Relaxed crystal structures

BaCaNi (P21/m), relaxed in r2SCAN+rVV10:
{"group": "P2_1/m", "cell": {"a": 6.074, "b": 4.157, "c": 8.333, "beta": 100.35}, "sites": [["Ba", "2e", 0.2071, 0.25, 0.3182], ["Ca", "2e", 0.3216, 0.25, 0.8622], ["Ni", "2e", 0.8993, 0.25, 0.9744]]}

RaCaNi (P21/m), relaxed in r2SCAN+rVV10:
{"group": "P2_1/m", "cell": {"a": 6.023, "b": 4.232, "c": 8.59, "beta": 99.84}, "sites": [["Ra", "2e", 0.2077, 0.25, 0.3218], ["Ca", "2e", 0.3241, 0.25, 0.8687], ["Ni", "2e", 0.9034, 0.25, 0.9773]]}

BaSrNi (P21/m), relaxed in r2SCAN+rVV10:
{"group": "P2_1/m", "cell": {"a": 7.143, "b": 4.187, "c": 8.273, "beta": 101.37}, "sites": [["Ba", "2e", 0.2162, 0.25, 0.3135], ["Sr", "2e", 0.2881, 0.25, 0.8397], ["Ni", "2e", 0.9351, 0.25, 0.9856]]}

BaMgNi (P21/m), relaxed in r2SCAN+rVV10:
{"group": "P2_1/m", "cell": {"a": 5.15, "b": 4.158, "c": 8.445, "beta": 99.7}, "sites": [["Ba", "2e", 0.2027, 0.25, 0.3072], ["Mg", "2e", 0.3509, 0.25, 0.8946], ["Ni", "2e", 0.884, 0.25, 0.979]]}
